Relaxed structures: Fm-3m LiI(110) on Pn-3m Cu2O(110)

1 cell of LiI(110) on 1 of Cu2O(110), with [1-10] along [001]; the film is strained by +0.4% and +0.4% in the plane and −0.1% along its normal. The learned potential PET-MAD placed the film on the substrate, for up to three pairs of terminations. DFT then relaxed up to 6 Å on each side of the interface, with the rest of the substrate held and the rest of the film rigid, and the same atoms of each slab alone.

The interface (32 Cu, 9 I, 9 Li and 16 O atoms), relaxed in r2SCAN+rVV10:
66
Lattice="4.2398 0 0 0 5.996 0 0 0 56" pbc="T T F"
Cu 1.817 3.002 7.476
O 0.049 3.002 8.129
O 2.245 0.005 8.159
Cu 3.363 1.411 8.287
Cu 3.365 4.595 8.291
Cu 1.143 0.005 9.605
Cu 0.923 2.997 9.792
O 0.05 0.005 11.105
Cu 3.24 1.518 11.148
Cu 3.244 4.486 11.143
O 2.153 3.004 11.172
Cu 1.06 0 12.627
Cu 1.06 2.998 12.627
O 2.12 0 14.126
Cu 3.18 1.499 14.126
O 0 2.998 14.126
Cu 3.18 4.497 14.126
Cu 1.06 0 15.625
Cu 1.06 2.998 15.625
O 0 0 17.124
Cu 3.18 1.499 17.124
O 2.12 2.998 17.124
Cu 3.18 4.497 17.124
Cu 1.06 0 18.623
Cu 1.06 2.998 18.623
O 2.12 0 20.122
Cu 3.18 1.499 20.122
O 0 2.998 20.122
Cu 3.18 4.497 20.122
Cu 1.06 0 21.621
Cu 1.06 2.998 21.621
O 0 0 23.12
Cu 3.18 1.499 23.12
O 2.12 2.998 23.12
Cu 3.18 4.497 23.12
Cu 1.06 0 24.619
Cu 1.06 2.998 24.619
O 2.196 0.001 26.043
Cu 3.244 1.51 26.056
Cu 3.243 4.486 26.055
O 0.072 2.998 26.168
Cu 0.943 5.992 27.387
Cu 0.921 2.984 27.814
O 3.918 5.977 28.728
Cu 2.891 1.52 28.874
Cu 2.894 4.436 28.872
O 1.882 2.979 29.396
Cu 1.062 5.974 29.973
Li 1.727 2.977 31.23
I 2.38 5.953 32.004
I 0.297 2.961 33.81
Li 0.404 0.007 34.04
Li 2.413 2.976 35.846
I 2.486 5.963 36.013
I 0.351 2.962 38.068
Li 0.351 5.96 38.068
Li 2.471 2.962 40.176
I 2.471 5.96 40.176
I 0.351 2.962 42.284
Li 0.351 5.96 42.284
Li 2.472 2.967 44.278
I 2.47 5.955 44.363
I 0.354 2.965 46.406
Li 0.362 5.97 46.688
Li 2.473 2.972 48.177
I 2.479 5.96 48.604

The strained slab of Fm-3m LiI(110) alone (9 I and 9 Li atoms), relaxed in r2SCAN+rVV10:
18
Lattice="4.2398 0 0 0 5.996 0 0 0 30.24" pbc="T T F"
I 2.486 5.96 6.693
Li 2.476 2.975 7.124
Li 0.37 5.965 8.607
I 0.354 2.959 8.89
I 2.46 5.959 10.931
Li 2.47 2.977 11.019
I 0.346 2.96 13.011
Li 0.346 5.958 13.011
Li 2.466 2.96 15.12
I 2.466 5.958 15.12
I 0.346 2.96 17.228
Li 0.346 5.958 17.228
Li 2.466 2.965 19.221
I 2.464 5.953 19.307
I 0.348 2.963 21.349
Li 0.356 5.968 21.632
Li 2.468 2.97 23.12
I 2.473 5.958 23.547
